Relaxed point defects in LaIrO3 (Pnma)

Each is one defect in a periodic cell, named by the atoms that it adds and removes. Nearby atoms may have rearranged, and its site needn't be the most stable one. Unless it was free, the lattice is the bulk crystal's, which may come from another functional.

One interstitial Zn atom (Ir16La16O48Zn), relaxed in r2SCAN with the lattice free:
81
Lattice="-0.0217 -0.0667 -10.9269 -5.9451 7.8794 -5.4266 0.0521 15.8152 -10.8283" pbc="T T T"
Ir -2.977 19.637 -24.414
O -4.723 20.201 -23.464
La -2.426 17.746 -21.354
O -5.712 21.674 -21.199
O -4.147 16.088 -20.769
O -4.156 19.304 -20.689
O -1.111 16.102 -19.981
O -2.782 13.766 -19.657
La -5.528 17.685 -19.198
Ir -2.962 15.725 -19.032
Ir -2.964 19.712 -18.979
La -0.415 13.814 -18.924
O -3.173 17.712 -18.46
O -4.772 15.304 -18.087
O -4.752 12.174 -18.03
O -4.748 20.105 -17.998
O -1.761 12.2 -17.392
O -1.765 15.393 -17.281
O -0.263 9.811 -16.897
La -3.401 13.727 -16.541
Ir 0.022 11.808 -16.357
Ir -5.94 7.796 -16.333
Ir -0.068 7.806 -16.309
Ir -5.936 11.782 -16.304
La -2.563 9.772 -16.216
La -2.492 17.715 -16.194
O -5.75 13.784 -15.759
O -5.727 21.669 -15.7
O -4.278 16.15 -15.464
O -4.146 8.19 -15.335
O -4.129 11.379 -15.331
O -4.14 19.265 -15.226
O -1.167 11.358 -14.678
O -1.192 8.223 -14.585
O -0.817 16.04 -14.515
O -2.813 5.776 -14.241
O -2.751 13.659 -14.2
Zn -3.625 15.288 -13.884
La -5.461 9.776 -13.728
La -5.577 17.717 -13.689
Ir -2.99 7.779 -13.639
Ir -2.94 11.732 -13.633
La -0.463 5.854 -13.504
La -0.394 13.843 -13.487
Ir -2.155 17.052 -13.265
O -3.151 9.74 -13.037
O -4.802 7.427 -12.676
O -4.716 12.203 -12.596
O -4.937 15.293 -12.503
O -3.537 18.091 -12.439
O -1.815 4.282 -11.889
O -1.866 7.401 -11.932
O -1.755 12.242 -11.931
O -1.627 15.473 -11.927
O -0.226 9.858 -11.519
O -0.094 1.917 -11.437
La -3.423 5.867 -11.01
Ir -0.053 7.86 -10.993
La -3.366 13.844 -11.016
Ir -5.885 7.867 -10.925
Ir -5.926 11.826 -10.882
Ir 0.019 11.818 -10.874
La -2.528 9.858 -10.787
O -5.702 13.786 -10.279
O -4.106 8.271 -9.906
O -4.099 11.486 -9.894
O -1.18 8.244 -9.229
O -1.159 11.44 -9.168
O -1.156 3.531 -9.13
O -2.853 5.878 -8.716
La -5.393 9.904 -8.269
Ir -2.962 7.867 -8.161
Ir -2.928 11.854 -8.161
La -0.509 5.814 -8.037
O -3.041 9.86 -7.594
O -4.736 7.455 -7.099
O -1.828 4.267 -6.428
O -1.811 7.441 -6.43
O -0.18 1.97 -6.038
La -3.44 5.869 -5.567
O -1.1 3.683 -3.692
